Relaxed surfaces of PtCo3Si4 (R3)

Miller indices refer to the conventional cell with roughly a = 6.4 Å, c = 7.8 Å. A slab's termination, or an adsorbate's site, needn't be the most stable one. Unless it was free, the lattice is the bulk crystal's, which may come from another functional.

A (10-11) slab (9 Co, 3 Pt and 12 Si atoms), relaxed in r2SCAN with the first 8 atoms held:
24
Lattice="4.511 0 0 -0.0432 4.5107 0 0 0 26.4052" pbc="T T F"
Co 2.882 2.955 11.621
Si 3.72 0.783 11.702
Co 1.54 0.71 12.52
Si 0.668 2.868 12.48
Si 2.893 3.827 13.78
Co 3.773 1.622 13.874
Si 1.606 1.59 14.726
Pt 0.578 3.895 14.785
Si 3.778 0.626 7.261
Co 2.938 2.877 7.308
Si 0.669 2.883 7.67
Co 1.568 0.644 8.054
Si 2.941 3.788 9.304
Co 3.846 1.576 9.412
Si 1.637 1.577 10.147
Pt 0.621 3.855 10.297
Co 2.827 3.006 16.124
Si 3.681 0.819 16.218
Co 1.518 0.773 16.967
Si 0.651 2.925 17.015
Co 3.708 1.688 18.299
Si 2.86 3.905 18.43
Si 1.504 1.685 19.222
Pt 0.585 3.953 19.222

A (01-12) slab (12 Co, 4 Pt and 16 Si atoms), relaxed in r2SCAN with the first 12 atoms held:
32
Lattice="4.511 0 0 0 6.3488 0 0 0 26.5357" pbc="T T F"
Pt 0.664 0 11.491
Co 2.926 4.761 11.801
Si 0.712 4.089 12.344
Co 3.816 2.221 12.439
Si 1.649 1.594 13.016
Si 3.72 0 13.519
Si 2.936 3.841 13.94
Co 1.54 5.716 14.043
Pt 0.621 3.174 14.695
Co 2.882 1.586 15.005
Si 0.668 0.915 15.549
Co 3.773 5.395 15.644
Si 3.874 6.14 7.191
Si 2.909 3.697 7.562
Co 1.677 5.599 7.771
Pt 0.601 3.163 8.258
Co 2.981 1.503 8.584
Si 0.767 0.917 8.98
Co 3.859 5.376 9.362
Si 1.653 4.696 9.83
Si 3.779 3.148 10.29
Si 2.97 0.649 10.712
Co 1.607 2.522 10.859
Si 1.547 4.794 16.234
Si 3.668 3.141 16.685
Co 1.506 2.448 17.116
Si 2.912 0.578 17.342
Pt 0.603 0.002 18.056
Co 2.756 4.648 18.056
Co 3.809 2.261 18.718
Si 0.584 4.09 18.779
Si 1.58 1.858 19.358

A (2-1-13) slab (18 Co, 6 Pt and 24 Si atoms), relaxed in r2SCAN with the first 20 atoms held:
48
Lattice="4.511 0 0 -0.0432 10.048 0 0 0 27.4091" pbc="T T F"
Pt 0.621 9.753 11.262
Co 3.816 2.112 11.453
Co 1.54 5.936 11.858
Co 2.882 8.346 12.062
Si 1.649 1.702 12.2
Si 2.936 4.126 12.358
Si 0.668 7.883 12.791
Si 3.72 0.352 13.185
Pt 0.621 3.735 13.287
Co 3.773 6.143 13.478
Co 1.497 9.967 13.883
Co 2.882 2.329 14.087
Si 1.606 5.732 14.224
Si 2.893 8.156 14.383
Si 0.668 1.866 14.816
Si 3.677 4.382 15.21
Pt 0.578 7.766 15.312
Co 3.773 0.126 15.502
Co 1.497 3.949 15.907
Co 2.839 6.36 16.112
Si 3.834 8.365 7.315
Co 1.582 8.016 7.981
Co 2.97 0.235 8.217
Si 2.865 6.135 8.374
Si 0.706 0.085 8.545
Si 3.758 2.196 9.098
Pt 0.569 5.748 9.169
Co 3.813 8.147 9.585
Co 1.585 1.839 9.884
Co 2.937 4.262 10.014
Si 1.593 7.702 10.205
Si 2.968 0.067 10.399
Si 0.703 3.816 10.536
Si 3.728 6.341 11.127
Si 1.511 9.796 16.247
Si 2.895 2.146 16.588
Si 0.652 5.904 16.861
Si 3.639 8.4 17.198
Pt 0.574 1.816 17.484
Co 3.717 4.216 17.455
Co 1.491 7.952 17.81
Co 2.771 0.235 18.012
Si 1.538 3.841 18.293
Si 2.896 6.137 18.561
Si 0.531 9.913 18.872
Pt 0.623 5.82 19.289
Co 3.731 8.157 19.411
Si 1.509 7.957 20.138

A (11-23) slab (18 Co, 6 Pt and 24 Si atoms), relaxed in r2SCAN with the first 16 atoms held:
48
Lattice="4.511 0 0 0.0432 10.048 0 0 0 25.0403" pbc="T T F"
Co 0.738 1.933 11.246
Si 1.618 6.894 11.16
Co 1.672 9.37 11.451
Si 2.905 2.711 11.593
Si 0.834 4.382 11.561
Pt 3.933 7.766 11.664
Si 3.843 0.132 11.751
Co 3.014 5.149 11.856
Si 1.618 0.876 13.185
Co 0.781 5.964 13.271
Co 1.672 3.353 13.476
Si 2.948 6.742 13.618
Si 0.877 8.413 13.586
Pt 3.933 1.749 13.689
Si 3.886 4.163 13.776
Co 3.057 9.18 13.881
Si 1.673 8.966 7.164
Si 3.842 2.143 7.447
Co 0.666 4.023 7.379
Si 2.916 4.791 7.396
Co 1.635 1.32 7.512
Si 0.693 6.338 7.515
Pt 3.98 9.776 7.589
Co 2.915 7.151 7.859
Si 1.642 2.917 9.067
Co 0.705 7.94 9.265
Si 0.783 0.392 9.502
Co 1.646 5.341 9.459
Si 2.922 8.779 9.536
Pt 3.912 3.73 9.691
Si 3.825 6.128 9.708
Co 2.968 1.121 9.884
Si 1.651 4.942 15.245
Co 0.817 9.971 15.255
Co 1.74 7.393 15.445
Si 0.839 2.409 15.616
Si 2.964 0.683 15.657
Pt 3.974 5.77 15.667
Co 2.995 3.197 15.855
Si 3.97 8.189 15.875
Co 0.745 4.002 17.279
Co 1.766 1.399 17.372
Si 1.749 9.013 17.49
Si 2.943 4.74 17.716
Si 0.871 6.461 17.726
Co 3.072 7.159 17.699
Pt 4.047 9.837 17.729
Si 3.944 2.203 17.85
